Relaxed surfaces of Rb3Ag (P21/m)

Miller indices refer to the conventional cell with roughly a = 7.2 Å, b = 5.0 Å, c = 14.8 Å, beta = 98.0°. A slab's termination, or an adsorbate's site, needn't be the most stable one. Unless it was free, the lattice is the bulk crystal's, which may come from another functional.

A (001) slab (2 Ag and 6 Rb atoms), relaxed in r2SCAN with the first 3 atoms held:
8
Lattice="5.0015 0 0 0 7.1931 0 0 0 27.3805" pbc="T T F"
Ag 1.25 4.225 11.227
Rb 1.25 0.911 12.449
Rb 3.751 4.421 14.026
Rb 1.25 2.741 8.036
Rb 3.751 6.27 9.508
Ag 3.751 2.961 10.732
Rb 1.25 0.798 17.199
Rb 3.751 4.393 19.613

A (001) slab (2 Ag and 6 Rb atoms), relaxed in r2SCAN:
8
Lattice="5.0015 0 0 0 7.1931 0 0 0 28.3343" pbc="T T F"
Rb 3.751 6.415 7.965
Rb 1.25 2.77 11.128
Rb 3.751 6.284 12.701
Ag 3.751 2.967 13.915
Ag 1.25 4.226 14.42
Rb 1.25 0.909 15.633
Rb 3.751 4.423 17.206
Rb 1.25 0.779 20.369

A (101) slab (6 Ag and 18 Rb atoms), relaxed in r2SCAN:
24
Lattice="5.0015 0 0 0 17.3285 0 0 0 32.7048" pbc="T T F"
Rb 1.25 17.204 8.057
Rb 1.25 12.782 8.716
Rb 3.751 4.531 9.037
Ag 3.751 15.161 9.849
Rb 1.25 8.451 11.031
Ag 1.25 15.394 11.12
Rb 3.751 0.692 11.849
Rb 3.751 13.074 12.706
Rb 1.25 4.024 13.97
Rb 1.25 16.501 14.945
Rb 3.751 8.701 15.29
Ag 3.751 1.771 15.695
Ag 1.25 2.064 17.009
Rb 1.25 12.462 17.415
Rb 3.751 4.663 17.76
Rb 3.751 17.14 18.735
Rb 1.25 8.089 19.999
Rb 1.25 3.143 20.856
Ag 3.751 5.769 21.584
Rb 3.751 12.712 21.674
Ag 1.25 6.002 22.856
Rb 1.25 16.633 23.668
Rb 3.751 8.382 23.988
Rb 3.751 3.96 24.648

A (102) slab (6 Ag and 18 Rb atoms), relaxed in r2SCAN with the first 12 atoms held:
24
Lattice="5.0015 0 0 0 22.0212 0 0 0 31.1082" pbc="T T F"
Rb 1.25 4.091 12.739
Rb 3.751 8.926 12.792
Rb 1.25 13.095 13.528
Rb 3.751 17.93 13.581
Rb 1.25 21.728 14.856
Ag 3.751 2.374 14.957
Ag 1.25 2.993 16.151
Rb 3.751 5.66 16.252
Rb 1.25 9.459 17.527
Rb 3.751 14.294 17.58
Rb 1.25 18.462 18.317
Rb 3.751 1.277 18.37
Rb 1.25 20.441 7.969
Rb 1.25 16.442 9.88
Ag 3.751 19.072 10.248
Rb 3.751 0.375 11.377
Ag 1.25 19.672 11.394
Rb 1.25 5.005 19.655
Ag 3.751 7.728 19.678
Ag 1.25 8.294 20.847
Rb 3.751 10.91 21.256
Rb 3.751 19.793 22.364
Rb 3.751 6.794 23.107
Rb 1.25 2.032 23.33

A (100) slab (4 Ag and 12 Rb atoms), relaxed in r2SCAN:
16
Lattice="5.0015 0 0 0 14.802 0 0 0 27.9399" pbc="T T F"
Rb 1.25 12.854 7.855
Rb 1.25 7.777 8.221
Rb 1.25 2.366 9.148
Ag 3.751 14.506 9.919
Ag 1.25 14.16 11.147
Rb 3.751 11.334 11.515
Rb 3.751 6.128 12.21
Rb 3.751 1.415 12.965
Rb 1.25 13.387 14.975
Rb 1.25 8.674 15.73
Rb 1.25 3.468 16.425
Ag 3.751 0.642 16.793
Ag 1.25 0.296 18.021
Rb 3.751 12.436 18.792
Rb 3.751 7.025 19.718
Rb 3.751 1.948 20.085
